Relaxed structures from a DFT study of these cases:
- a Ga dangling bond (backed by three N) with added F near the interface of Al2SiO5 on GaN(0001)
- a Ga dangling bond (backed by three N) near the interface of Al2SiO5 on GaN(0001)

They can include metastable forms and reference structures, such as a clean host or a free molecule. Learned potentials proposed many of the starting structures, and made any amorphous part.

A periodic cell (Al30FGa75H4N75O76Si15, net moment 1 μB), relaxed in r2SCAN:
276
Lattice="11.4785 0 0 -0.4415 11.47 0 0.5053 -0.5656 23.5528" pbc="T T T"
N 3.604 0.924 0.029
N 0.492 1.661 0.043
N 7.249 8.629 0.027
N 1.018 10.135 0.032
N 2.706 3.964 0.074
N 10.303 7.849 0.053
Ga 8.479 0.654 0.328
Ga 7.544 3.807 0.387
Ga 5.404 1.498 0.492
Ga 3.654 7.534 0.538
Ga 10.723 3.011 0.588
Ga 4.518 4.518 0.577
Ga 1.434 5.298 0.627
Ga 9.889 6.014 0.596
Ga 6.708 6.847 0.608
Ga 5.857 9.842 0.565
Ga 2.836 10.555 0.593
Ga 2.266 2.193 0.688
Ga 0.603 8.333 0.652
Ga 8.955 9.084 0.705
Ga -0.311 11.375 0.702
N 8.502 0.58 2.273
N 7.572 3.841 2.322
N 5.421 1.453 2.471
N 4.522 4.495 2.549
N 3.625 7.561 2.532
N 5.856 9.888 2.53
N 2.297 2.193 2.614
N 10.679 2.97 2.579
N 1.43 5.287 2.579
N 9.841 6.041 2.555
N 6.732 6.824 2.567
N 0.576 8.334 2.586
N 8.962 9.092 2.624
N 2.772 10.621 2.555
N -0.329 11.376 2.621
Ga 8.85 2.446 2.663
Ga 8.054 5.531 3.146
Ga 6.765 0.206 3.171
Ga 3.67 0.93 3.191
Ga 0.534 1.692 3.25
Ga 5.884 3.238 3.165
Ga 2.766 3.997 3.199
Ga 11.141 4.766 3.213
Ga 4.958 6.286 3.168
Ga 1.894 7.059 3.231
Ga 10.287 7.816 3.226
Ga 7.164 8.601 3.2
Ga 4.095 9.342 3.18
Ga 1.02 10.116 3.236
Ga 9.359 10.897 3.187
F 7.703 2.082 4.072
N 8.055 5.499 5.12
N 4.952 6.294 5.132
N 4.069 9.342 5.145
N 9.362 10.906 5.15
N 6.721 0.12 5.17
N 3.655 0.928 5.154
N 0.573 1.692 5.196
N 5.811 3.265 5.156
N 2.742 3.994 5.16
N 11.166 4.773 5.159
N 1.876 7.069 5.177
N 10.273 7.824 5.176
N 7.167 8.58 5.157
N 0.99 10.126 5.186
N 9.023 2.492 5.733
Ga 11.572 -0.087 5.834
Ga 5.419 1.452 5.78
Ga 2.348 2.204 5.816
Ga 7.565 3.761 5.849
Ga 4.501 4.522 5.791
Ga 1.449 5.287 5.801
Ga 9.817 6.029 5.78
Ga 6.718 6.788 5.763
Ga 3.649 7.567 5.799
Ga 0.561 8.343 5.828
Ga 8.93 9.1 5.789
Ga 5.824 9.836 5.808
Ga 2.764 10.619 5.82
Ga 8.469 0.639 5.878
Ga 10.829 3.014 5.864
N 5.391 1.459 7.739
N 4.495 4.516 7.746
N 9.831 6.032 7.727
N 6.709 6.794 7.72
N 3.648 7.559 7.747
N 8.936 9.088 7.749
N 11.566 -0.1 7.804
N 8.494 0.645 7.83
N 2.316 2.2 7.789
N 10.744 2.986 7.815
N 7.577 3.754 7.806
N 1.438 5.279 7.751
N 0.572 8.354 7.784
N 5.823 9.853 7.764
N 2.751 10.613 7.789
Ga 8.052 5.547 8.346
Ga 6.704 0.179 8.379
Ga 3.651 0.918 8.418
Ga 0.547 1.679 8.43
Ga 8.94 2.469 8.378
Ga 5.804 3.246 8.396
Ga 2.75 4.005 8.408
Ga 11.162 4.779 8.396
Ga 4.948 6.281 8.413
Ga 1.896 7.058 8.4
Ga 10.278 7.82 8.368
Ga 7.159 8.574 8.37
Ga 4.068 9.319 8.437
Ga 0.994 10.134 8.476
Ga 9.359 10.845 8.466
N 6.702 0.219 10.3
N 8.952 2.486 10.35
N 5.806 3.26 10.339
N 11.17 4.761 10.34
N 8.077 5.556 10.269
N 1.9 7.051 10.334
N 10.311 7.812 10.309
N 7.146 8.564 10.311
N 3.638 0.911 10.39
N 0.509 1.681 10.388
N 2.74 4.003 10.377
N 4.94 6.259 10.374
N 4.067 9.293 10.388
N 9.315 10.84 10.444
N 0.982 10.165 10.495
Ga 2.293 2.202 10.905
Ga 7.599 3.791 10.858
Ga 9.833 6.046 10.882
Ga 6.715 6.78 10.915
Ga 5.842 9.873 10.908
Ga 8.44 0.709 10.97
Ga 5.398 1.46 10.96
Ga 10.699 3.002 10.988
Ga 1.438 5.3 10.98
Ga 0.586 8.319 10.952
Ga 8.908 9.003 11.031
Ga 11.492 -0.075 11.075
Ga 4.5 4.508 11.063
Ga 3.641 7.522 11.127
Ga 2.816 10.588 11.12
H 8.999 8.595 12.502
O 5.994 10.301 12.626
O 7.57 3.83 12.709
O 9.793 5.679 12.725
O 6.829 6.409 12.703
O 8.342 1.077 12.842
O 5.45 1.809 12.819
O 2.234 2.093 12.766
O 0.962 8.177 12.764
O 11.09 0.368 12.923
O 11.099 3.156 12.897
O 4.161 4.164 12.93
O 1.19 5.452 12.88
O 3.571 7.081 12.908
O 3.302 10.446 12.887
Al 7.11 2.259 13.414
Al 0.613 1.779 13.526
Al 11.142 4.83 13.499
Al 8.185 5.427 13.516
Al 3.864 2.239 13.62
Al 2.155 6.658 13.805
Al 9.502 0.177 13.891
O 8.136 10.088 14.017
Si 6.449 10.07 14.113
Si 0.55 8.822 14.19
Al 6.354 7.042 14.314
O 1.328 10.211 14.441
Si 2.868 10.797 14.381
Si 4.279 4.764 14.462
O 10.491 8.891 14.475
O 8.131 7.031 14.635
O 3.452 0.894 14.662
O 5.951 8.649 14.675
O 8.745 4.473 14.887
O 5.56 5.596 14.871
Al 8.835 8.631 14.855
O 7.11 2.404 15.084
O 4.087 3.251 15.149
O 2.949 5.514 15.109
O 1.151 7.543 15.093
O 6.471 -0.27 15.156
O 0.779 1.734 15.201
O 11.194 5.236 15.277
O 9.727 0.746 15.471
O 3.549 10.27 15.839
Si 9.758 4.75 16.034
Al 0.096 6.747 16.443
O 8.639 9.237 16.427
Al 5.606 -0.369 16.643
Al 1.056 0.812 16.571
Si 6.665 2.442 16.575
O 5.3 1.524 16.842
Al 3.613 2.401 16.758
O 10.101 3.357 16.854
O 0.751 10.567 16.872
Al 9.49 1.381 17.006
O 1.78 3.509 16.963
Al 2.783 5.048 16.97
O 9.695 6.107 16.961
O 6.605 3.897 17.217
O 2.678 0.972 17.306
O 1.462 6.178 17.425
O 11.15 8.139 17.413
Al 2.65 10.632 17.387
O 7.772 1.611 17.519
Al 0.241 3.237 17.688
O 3.891 6.606 17.677
O 6.712 6.784 17.708
O 6.527 10.131 17.745
O 4.003 3.885 17.758
Si 8.14 9.705 17.833
O 11.308 1.387 17.879
Si 0.386 9.416 17.974
O 9.356 -0.276 18.24
Al 8.428 6.739 18.22
O 2.022 9.053 18.192
O 4.203 10.807 18.205
Al 2.418 7.325 18.445
Si 5.323 6.898 18.501
Al 5.559 4.084 18.589
O 8.429 8.445 18.826
O 11.318 4.113 19.135
Al 10.75 0.146 19.242
Al 5.431 10.056 19.197
O 11.24 10.189 19.211
O 8.819 5.314 19.27
O 4.963 8.299 19.253
Al 7.54 1.722 19.369
O 9.169 2.544 19.434
O 5.389 5.59 19.536
O 6.197 2.808 19.62
Si 9.765 4.096 19.643
O 7.064 0.081 19.938
O 2.077 6.955 20.048
O 10.694 0.897 20.887
O 5.34 10.012 21.056
O 1.764 -0.377 21.288
O 7.669 1.968 21.317
O 1.413 2.568 21.293
O 10.133 3.815 21.269
O 2.332 4.725 21.301
O 9.399 7.317 21.291
O 6.366 7.493 21.333
O 8.034 9.866 21.304
O 4.588 2.588 21.37
O 0.248 8.648 21.442
O 2.939 9.027 21.353
Si 6.738 10.8 21.442
Al 9.446 2.143 21.493
Si 6.219 2.916 21.474
O 6.683 4.46 21.475
Al 5.681 5.871 21.493
O 0.278 6.021 21.452
Si 2.438 6.353 21.49
O 4.067 6.673 21.495
Al 4.619 8.429 21.527
Al 0.469 4.237 21.551
Al 0.844 0.983 21.737
Al 7.937 8.153 21.675
Al 3.048 3.2 21.78
Si 10.885 7.318 21.848
Si 1.538 9.588 21.809
H 8.604 5.137 22.52
H 10.032 10.136 22.521
H 4.058 0.363 22.561
N 7.168 -0.344 23.204
N 9.477 1.935 23.395
N 6.293 2.686 23.362
N 2.329 6.521 23.364
N 11.708 4.179 23.497
N 8.604 5.048 23.536
N 5.491 5.717 23.521
N 4.643 8.737 23.49
N 9.947 10.273 23.529

A periodic cell (Al30FGa75H4N75O76Si15, charge +1), relaxed in r2SCAN:
276
Lattice="11.4785 0 0 -0.4415 11.47 0 0.5053 -0.5656 23.5528" pbc="T T T"
N 3.598 0.92 0.021
N 0.505 1.65 0.007
N 8.082 5.605 0.01
N 10.293 7.849 0.043
N 7.241 8.628 0.026
N 1.003 10.141 0.024
N 2.692 3.967 0.059
Ga 8.448 0.627 0.312
Ga 7.504 3.815 0.402
Ga 5.39 1.493 0.481
Ga 10.788 3.04 0.515
Ga 3.641 7.536 0.523
Ga 4.495 4.525 0.562
Ga 1.424 5.31 0.598
Ga 9.888 6.012 0.574
Ga 6.694 6.853 0.607
Ga 0.593 8.337 0.639
Ga 5.842 9.832 0.552
Ga 2.822 10.552 0.58
Ga 2.266 2.193 0.672
Ga 8.947 9.078 0.702
Ga -0.322 11.381 0.693
N 8.453 0.608 2.279
Ga 8.911 2.475 2.404
N 7.561 3.789 2.391
N 5.409 1.446 2.47
N 10.732 3 2.478
N 4.511 4.496 2.539
N 9.828 6.037 2.542
N 3.618 7.561 2.524
N 5.845 9.882 2.525
N 2.756 10.621 2.547
N 2.292 2.191 2.602
N 1.426 5.296 2.56
N 6.728 6.814 2.568
N 0.563 8.338 2.577
N 8.951 9.104 2.624
N -0.357 11.388 2.618
Ga 6.738 0.19 3.142
Ga 5.842 3.23 3.138
Ga 3.65 0.925 3.188
Ga 0.519 1.707 3.227
Ga 2.749 3.999 3.181
Ga 11.141 4.768 3.188
Ga 8.052 5.528 3.154
Ga 4.948 6.289 3.158
Ga 1.885 7.064 3.219
Ga 10.277 7.817 3.216
Ga 7.159 8.597 3.195
Ga 4.077 9.34 3.17
Ga 1 10.121 3.227
Ga 9.335 10.911 3.199
F 8.843 1.977 4.255
N 6.748 0.184 5.133
N 5.852 3.229 5.11
N 2.743 3.986 5.145
N 11.147 4.753 5.145
N 8.051 5.519 5.124
N 4.951 6.286 5.123
N 4.069 9.35 5.137
N 3.645 0.93 5.15
N 0.531 1.699 5.184
N 1.871 7.065 5.168
N 10.271 7.819 5.168
N 7.161 8.595 5.152
N 0.981 10.128 5.179
N 9.35 10.898 5.17
N 8.932 2.474 5.688
Ga 11.566 -0.091 5.84
Ga 5.406 1.45 5.784
Ga 2.325 2.203 5.809
Ga 4.505 4.509 5.768
Ga 1.443 5.281 5.792
Ga 9.821 6.031 5.781
Ga 6.707 6.808 5.764
Ga 3.646 7.564 5.793
Ga 0.558 8.342 5.826
Ga 8.934 9.083 5.797
Ga 5.82 9.858 5.788
Ga 2.754 10.617 5.819
Ga 10.811 3.016 5.898
Ga 7.518 3.822 5.863
Ga 8.449 0.534 5.989
N 5.389 1.455 7.734
N 4.503 4.501 7.723
N 1.433 5.269 7.741
N 9.832 6.027 7.725
N 6.708 6.789 7.716
N 3.647 7.553 7.738
N 5.822 9.861 7.745
N 11.558 -0.103 7.809
N 2.303 2.196 7.78
N 10.716 2.978 7.819
N 7.593 3.74 7.792
N 0.568 8.351 7.78
N 8.934 9.082 7.754
N 2.747 10.61 7.783
N 8.489 0.634 7.888
Ga 6.684 0.172 8.411
Ga 3.64 0.916 8.417
Ga 0.537 1.676 8.441
Ga 8.937 2.46 8.435
Ga 5.804 3.239 8.402
Ga 2.75 3.999 8.401
Ga 11.16 4.773 8.405
Ga 8.056 5.548 8.352
Ga 4.946 6.273 8.408
Ga 1.892 7.052 8.395
Ga 10.278 7.814 8.376
Ga 7.152 8.572 8.371
Ga 4.065 9.316 8.431
Ga 0.992 10.13 8.48
Ga 9.368 10.824 8.502
N 6.693 0.214 10.319
N 5.806 3.257 10.339
N 11.167 4.755 10.343
N 8.075 5.55 10.268
N 1.896 7.045 10.327
N 10.306 7.808 10.313
N 7.139 8.56 10.307
N 3.633 0.91 10.385
N 0.502 1.679 10.392
N 8.945 2.481 10.379
N 2.739 4 10.369
N 4.938 6.252 10.366
N 4.064 9.289 10.381
N 0.978 10.163 10.494
N 9.314 10.83 10.468
Ga 2.288 2.201 10.906
Ga 7.592 3.793 10.88
Ga 9.832 6.041 10.892
Ga 6.711 6.776 10.919
Ga 5.833 9.862 10.921
Ga 8.433 0.695 10.997
Ga 5.389 1.458 10.971
Ga 10.699 3.001 11.01
Ga 1.436 5.297 10.984
Ga 0.584 8.314 10.953
Ga 8.899 8.99 11.046
Ga 11.493 -0.078 11.094
Ga 4.495 4.506 11.067
Ga 3.636 7.516 11.122
Ga 2.812 10.584 11.12
H 8.971 8.564 12.511
O 6.01 10.291 12.632
O 7.565 3.83 12.725
O 9.791 5.674 12.729
O 6.833 6.409 12.705
O 5.449 1.809 12.822
O 2.234 2.093 12.764
O 0.965 8.177 12.759
O 11.093 0.371 12.935
O 8.343 1.074 12.858
O 11.101 3.156 12.905
O 4.159 4.161 12.931
O 1.188 5.451 12.88
O 3.572 7.073 12.899
O 3.309 10.447 12.882
Al 7.108 2.255 13.425
Al 0.618 1.782 13.538
Al 11.141 4.831 13.513
Al 8.188 5.425 13.535
Al 3.861 2.239 13.624
Al 2.16 6.653 13.807
Al 9.508 0.179 13.91
O 8.148 10.087 14.029
Si 6.461 10.068 14.122
Si 0.555 8.82 14.187
Al 6.354 7.042 14.318
O 1.33 10.209 14.437
Si 2.869 10.796 14.379
Si 4.28 4.761 14.466
O 10.495 8.875 14.474
O 8.131 7.023 14.645
O 3.452 0.892 14.66
O 5.959 8.649 14.687
O 8.771 4.464 14.897
O 5.563 5.592 14.87
Al 8.841 8.624 14.865
O 7.118 2.409 15.091
O 2.949 5.51 15.112
O 1.165 7.546 15.089
O 6.48 -0.266 15.156
O 0.791 1.757 15.21
O 4.087 3.249 15.152
O 11.201 5.25 15.286
O 9.741 0.764 15.484
O 3.552 10.273 15.837
Si 9.771 4.762 16.053
Al 0.102 6.764 16.437
O 8.643 9.234 16.436
Al 5.609 -0.37 16.64
Al 1.063 0.846 16.588
Si 6.677 2.447 16.581
O 5.313 1.527 16.848
Al 3.638 2.401 16.764
O 10.113 3.391 16.911
O 0.752 10.595 16.874
Al 9.5 1.385 17.023
O 1.763 3.525 17.008
Al 2.777 5.051 16.978
O 9.697 6.124 16.968
O 6.617 3.902 17.224
O 2.69 0.988 17.313
O 1.46 6.19 17.427
O 11.154 8.16 17.397
Al 2.65 10.645 17.382
O 7.782 1.617 17.526
O 3.89 6.609 17.678
O 6.709 6.792 17.712
O 6.527 10.131 17.747
Al 0.241 3.256 17.757
O 4.011 3.89 17.755
Si 8.14 9.708 17.838
O 11.309 1.402 17.907
Si 0.386 9.434 17.965
O 9.353 -0.27 18.246
Al 8.426 6.749 18.22
O 2.022 9.069 18.184
O 4.203 10.812 18.201
Al 2.418 7.342 18.434
Si 5.32 6.9 18.502
Al 5.564 4.089 18.589
O 8.425 8.452 18.839
O 11.326 4.103 19.243
Al 5.424 10.055 19.191
O 11.235 10.194 19.21
Al 10.743 0.146 19.253
O 8.812 5.317 19.27
O 4.954 8.299 19.263
Al 7.54 1.719 19.368
O 9.164 2.542 19.453
O 5.393 5.592 19.539
O 6.204 2.815 19.629
Si 9.733 4.096 19.676
O 7.061 0.085 19.938
O 2.076 6.974 20.037
O 10.683 0.898 20.907
O 5.331 10.014 21.051
O 1.776 -0.379 21.26
O 7.661 1.96 21.339
O 1.413 2.567 21.26
O 10.08 3.824 21.306
O 2.327 4.732 21.269
O 9.386 7.312 21.289
O 6.359 7.495 21.334
O 8.029 9.872 21.314
O 4.586 2.595 21.371
O 0.274 6.039 21.425
O 0.23 8.662 21.438
O 2.932 9.019 21.358
Si 6.727 10.8 21.434
Al 9.432 2.141 21.518
Si 6.215 2.919 21.468
Al 0.457 4.248 21.454
O 6.687 4.461 21.488
Al 5.677 5.87 21.482
Si 2.43 6.359 21.473
O 4.062 6.668 21.491
Al 4.613 8.425 21.506
Al 0.858 0.98 21.706
Al 7.93 8.154 21.666
Al 3.039 3.208 21.759
Si 10.876 7.324 21.834
Si 1.53 9.589 21.796
H 8.573 5.103 22.544
H 10.01 10.143 22.527
H 4.053 0.358 22.552
N 7.15 -0.348 23.2
N 6.276 2.686 23.373
N 11.712 4.205 23.435
N 2.32 6.529 23.351
N 9.465 1.936 23.451
N 5.482 5.719 23.52
N 4.632 8.737 23.482
N 9.932 10.274 23.536

A periodic cell (Al30FGa75H4N75O76Si15, charge -1), relaxed in r2SCAN:
276
Lattice="11.4785 0 0 -0.4415 11.47 0 0.5053 -0.5656 23.5528" pbc="T T T"
N 8.092 5.579 0.032
N 7.247 8.613 0.036
N 1.006 10.13 0.035
N 9.414 10.853 0.029
N 0.473 1.661 0.059
N 2.706 3.961 0.084
N 10.296 7.846 0.059
Ga 8.488 0.708 0.463
Ga 5.371 1.491 0.457
Ga 7.585 3.757 0.514
Ga 4.522 4.512 0.584
Ga 1.428 5.29 0.641
Ga 9.884 6.006 0.616
Ga 6.708 6.83 0.624
Ga 3.651 7.532 0.55
Ga 5.859 9.84 0.568
Ga 2.826 10.556 0.595
Ga 2.25 2.189 0.691
Ga 10.689 2.998 0.657
Ga 0.596 8.328 0.66
Ga 8.948 9.083 0.72
Ga -0.321 11.375 0.718
N 8.537 0.629 2.398
N 5.334 1.424 2.393
N 7.626 3.817 2.438
N 4.516 4.502 2.549
N 3.626 7.559 2.538
N 5.854 9.874 2.527
N 2.289 2.195 2.614
N 10.703 2.979 2.596
N 1.437 5.293 2.587
N 9.848 6.045 2.569
N 6.727 6.824 2.578
N 0.575 8.329 2.592
N 8.962 9.084 2.635
N 2.761 10.604 2.553
N -0.32 11.372 2.634
Ga 6.729 0.203 3.16
Ga 3.647 0.922 3.175
Ga 8.899 2.463 3.169
Ga 5.859 3.216 3.159
Ga 2.765 3.994 3.202
Ga 11.15 4.761 3.223
Ga 8.058 5.538 3.165
Ga 4.958 6.284 3.179
Ga 1.895 7.059 3.238
Ga 10.288 7.812 3.236
Ga 7.163 8.599 3.212
Ga 4.094 9.34 3.184
Ga 1.017 10.11 3.241
Ga 9.367 10.889 3.207
Ga 0.532 1.7 3.257
F 7.162 1.949 3.93
N 3.651 0.93 5.147
N 8.058 5.516 5.135
N 4.945 6.306 5.141
N 6.708 0.073 5.207
N 0.572 1.692 5.206
N 9.032 2.487 5.201
N 5.77 3.301 5.195
N 2.735 3.999 5.164
N 11.161 4.771 5.17
N 1.873 7.066 5.186
N 10.277 7.827 5.186
N 7.169 8.568 5.167
N 4.069 9.339 5.151
N 0.999 10.121 5.192
N 9.377 10.887 5.164
Ga 11.58 -0.087 5.827
Ga 8.484 0.694 5.784
Ga 5.423 1.455 5.769
Ga 2.341 2.207 5.809
Ga 10.743 2.987 5.823
Ga 7.606 3.717 5.758
Ga 4.487 4.542 5.809
Ga 1.435 5.28 5.802
Ga 9.82 6.031 5.777
Ga 6.718 6.78 5.768
Ga 3.642 7.571 5.802
Ga 0.562 8.344 5.83
Ga 8.929 9.101 5.792
Ga 5.829 9.815 5.827
Ga 2.771 10.624 5.816
N 5.391 1.458 7.737
N 7.611 3.73 7.732
N 9.838 6.036 7.728
N 6.711 6.789 7.729
N 11.576 -0.097 7.802
N 8.509 0.681 7.754
N 2.321 2.203 7.79
N 10.728 2.981 7.777
N 4.495 4.526 7.764
N 1.441 5.279 7.757
N 3.647 7.563 7.754
N 0.575 8.356 7.79
N 8.937 9.091 7.755
N 5.829 9.842 7.785
N 2.757 10.614 7.791
Ga 6.725 0.187 8.336
Ga 8.058 5.526 8.311
Ga 3.655 0.921 8.411
Ga 0.542 1.691 8.405
Ga 8.95 2.47 8.364
Ga 5.826 3.249 8.352
Ga 2.753 4.005 8.406
Ga 11.162 4.765 8.373
Ga 4.949 6.287 8.416
Ga 1.897 7.058 8.399
Ga 10.28 7.822 8.365
Ga 7.166 8.567 8.375
Ga 4.071 9.323 8.441
Ga 9.356 10.865 8.426
Ga 0.999 10.137 8.472
N 8.081 5.548 10.245
N 6.719 0.223 10.271
N 8.958 2.488 10.338
N 5.82 3.264 10.312
N 11.175 4.758 10.328
N 1.906 7.053 10.338
N 10.316 7.812 10.308
N 7.156 8.563 10.319
N 3.645 0.912 10.39
N 0.513 1.686 10.375
N 2.744 4.002 10.379
N 4.945 6.263 10.378
N 4.074 9.296 10.395
N 9.317 10.852 10.415
N 0.987 10.168 10.498
Ga 7.605 3.789 10.846
Ga 5.412 1.465 10.932
Ga 2.297 2.201 10.894
Ga 9.836 6.04 10.86
Ga 6.725 6.776 10.9
Ga 5.853 9.882 10.895
Ga 8.446 0.713 10.958
Ga 10.705 3.003 10.976
Ga 4.509 4.505 11.044
Ga 1.442 5.3 10.97
Ga 0.589 8.32 10.951
Ga 8.92 9.015 11.018
Ga 11.493 -0.069 11.055
Ga 3.648 7.525 11.13
Ga 2.823 10.591 11.121
H 9.04 8.647 12.497
O 6.004 10.336 12.612
O 7.576 3.832 12.699
O 9.797 5.68 12.711
O 6.842 6.408 12.69
O 8.349 1.085 12.834
O 5.457 1.815 12.798
O 2.239 2.092 12.76
O 0.964 8.179 12.768
O 11.09 0.371 12.913
O 11.104 3.157 12.893
O 4.169 4.166 12.92
O 1.195 5.456 12.874
O 3.576 7.087 12.912
O 3.309 10.438 12.891
Al 7.112 2.263 13.405
Al 0.618 1.777 13.517
Al 11.147 4.833 13.487
Al 8.192 5.43 13.503
Al 3.873 2.242 13.607
Al 2.156 6.664 13.801
Al 9.505 0.187 13.887
O 8.138 10.097 14.01
Si 6.451 10.081 14.099
Si 0.555 8.826 14.193
Al 6.359 7.046 14.295
O 1.335 10.215 14.444
Si 2.876 10.799 14.383
Si 4.282 4.768 14.451
O 10.498 8.899 14.484
O 8.135 7.041 14.625
O 5.948 8.653 14.642
O 3.466 0.897 14.654
Al 8.838 8.641 14.848
O 8.741 4.482 14.882
O 5.563 5.603 14.858
O 7.102 2.406 15.076
O 4.092 3.255 15.139
O 2.953 5.517 15.104
O 1.155 7.546 15.095
O 6.473 -0.274 15.158
O 0.786 1.72 15.192
O 11.196 5.242 15.265
O 9.724 0.753 15.47
O 3.554 10.275 15.845
Si 9.762 4.753 16.024
Al 0.098 6.75 16.444
O 8.635 9.251 16.418
Al 1.059 0.807 16.568
Si 6.665 2.442 16.571
Al 5.615 -0.365 16.651
Al 3.613 2.405 16.748
O 5.297 1.525 16.835
O 10.108 3.354 16.829
O 1.787 3.51 16.945
O 0.76 10.564 16.874
Al 9.488 1.383 17.012
Al 2.79 5.051 16.966
O 9.702 6.108 16.955
O 6.602 3.898 17.212
O 2.682 0.973 17.301
O 1.468 6.18 17.423
O 11.156 8.142 17.416
Al 2.658 10.635 17.394
O 7.764 1.602 17.514
Al 0.245 3.235 17.67
O 3.894 6.608 17.677
O 6.718 6.781 17.713
O 4.006 3.886 17.753
Si 8.148 9.709 17.831
O 6.535 10.137 17.753
O 11.316 1.388 17.871
Si 0.391 9.418 17.98
O 9.364 -0.273 18.237
Al 8.435 6.733 18.225
O 2.027 9.054 18.198
O 4.212 10.812 18.214
Si 5.327 6.898 18.505
Al 2.422 7.324 18.452
Al 5.563 4.082 18.593
O 8.444 8.444 18.813
O 11.32 4.116 19.107
Al 10.752 0.157 19.25
O 4.969 8.306 19.242
Al 5.444 10.061 19.212
O 11.241 10.198 19.209
O 8.83 5.305 19.263
Al 7.55 1.728 19.38
O 9.181 2.539 19.391
O 5.385 5.591 19.536
O 6.205 2.813 19.621
Si 9.775 4.082 19.632
O 7.088 0.083 19.959
O 2.074 6.952 20.052
O 10.691 0.904 20.895
O 5.355 10.011 21.067
O 1.746 -0.378 21.294
O 7.69 1.995 21.312
O 1.423 2.564 21.305
O 10.146 3.8 21.257
O 2.334 4.723 21.31
O 9.397 7.302 21.291
O 6.361 7.497 21.335
O 8.046 9.845 21.308
O 4.614 2.627 21.389
O 0.245 8.638 21.44
O 2.936 9.042 21.351
Al 9.453 2.14 21.541
Si 6.249 2.94 21.505
O 6.705 4.484 21.472
Al 5.677 5.876 21.509
O 0.282 6.014 21.464
Si 2.432 6.35 21.499
O 4.061 6.68 21.495
Al 4.613 8.437 21.546
Si 6.761 10.791 21.466
Al 0.471 4.229 21.591
Al 7.938 8.136 21.694
Al 0.837 0.987 21.761
Al 3.058 3.202 21.794
Si 1.527 9.586 21.816
Si 10.881 7.31 21.858
H 3.987 0.333 22.521
H 8.574 5.06 22.566
H 9.957 10.185 22.567
N 7.188 -0.342 23.223
N 9.482 1.934 23.413
N 6.322 2.693 23.383
N 2.326 6.519 23.369
N 4.076 0.351 23.538
N 11.701 4.166 23.517
N 5.486 5.716 23.523
N 4.639 8.737 23.495
